Relaxed surfaces of Pd3Mo2 (C2/m)

Miller indices refer to the conventional cell with roughly a = 9.2 Å, b = 2.8 Å, c = 6.8 Å, beta = 119.5°. A slab's termination, or an adsorbate's site, needn't be the most stable one. Unless it was free, the lattice is the bulk crystal's, which may come from another functional.

A (111) slab (12 Mo and 18 Pd atoms), relaxed in r2SCAN:
30
Lattice="4.8175 0 0 2.3654 6.9502 0 0 0 25.761" pbc="T T F"
Pd 4.122 1.34 7.215
Pd 4.125 4.094 7.205
Pd 6.563 5.558 7.204
Mo 1.699 2.779 7.415
Mo 1.697 0.078 7.493
Mo 5.806 3.955 9.332
Mo 0.988 1.165 9.488
Pd 3.433 2.594 9.523
Pd 3.36 5.336 9.498
Pd 5.78 6.776 9.496
Pd 2.538 3.904 11.736
Pd 2.589 1.157 11.751
Mo 4.975 5.314 11.755
Pd 2.559 6.679 11.758
Mo 4.964 2.627 11.894
Mo 4.233 6.446 13.867
Pd 4.243 0.966 14.01
Pd 1.821 2.395 14.003
Mo 4.223 3.76 14.006
Pd 1.842 5.169 14.025
Pd 5.765 6.479 16.238
Mo 1.026 0.958 16.273
Pd 3.418 2.297 16.265
Pd 5.838 3.737 16.263
Mo 3.391 5.118 16.429
Mo 5.135 2.045 18.268
Mo 2.681 6.294 18.346
Pd 2.71 0.783 18.546
Pd 2.635 3.515 18.557
Pd 5.072 4.979 18.556

A (11-1) slab (12 Mo and 18 Pd atoms), relaxed in r2SCAN:
30
Lattice="4.8175 0 0 -0.9507 6.2409 0 0 0 29.0092" pbc="T T F"
Mo 0.769 4.804 7.736
Pd 0.168 2.022 7.805
Pd 3.163 5.674 8.217
Pd 2.551 3.027 8.708
Mo 1.692 0.395 9.269
Mo 0.03 3.935 9.804
Pd 4.098 1.323 10.279
Pd 2.451 4.896 10.774
Pd 1.669 2.311 11.285
Mo 0.032 5.91 11.653
Mo 4.015 3.221 12.466
Pd 3.336 0.561 12.738
Pd 1.608 4.196 13.256
Pd 0.894 1.534 13.751
Mo 4.029 5.16 14.218
Mo 3.267 2.465 14.791
Pd 1.584 6.091 15.258
Pd 0.871 3.429 15.753
Pd 0.094 0.823 16.271
Mo 3.281 4.404 16.544
Mo 2.447 1.715 17.357
Pd 0.809 5.314 17.724
Pd 0.027 2.729 18.235
Pd 4.149 0.061 18.731
Mo 2.448 3.69 19.205
Mo 1.737 0.989 19.741
Pd -0.073 4.597 20.301
Pd 4.133 1.951 20.792
Pd 2.311 5.603 21.204
Mo 1.709 2.821 21.273
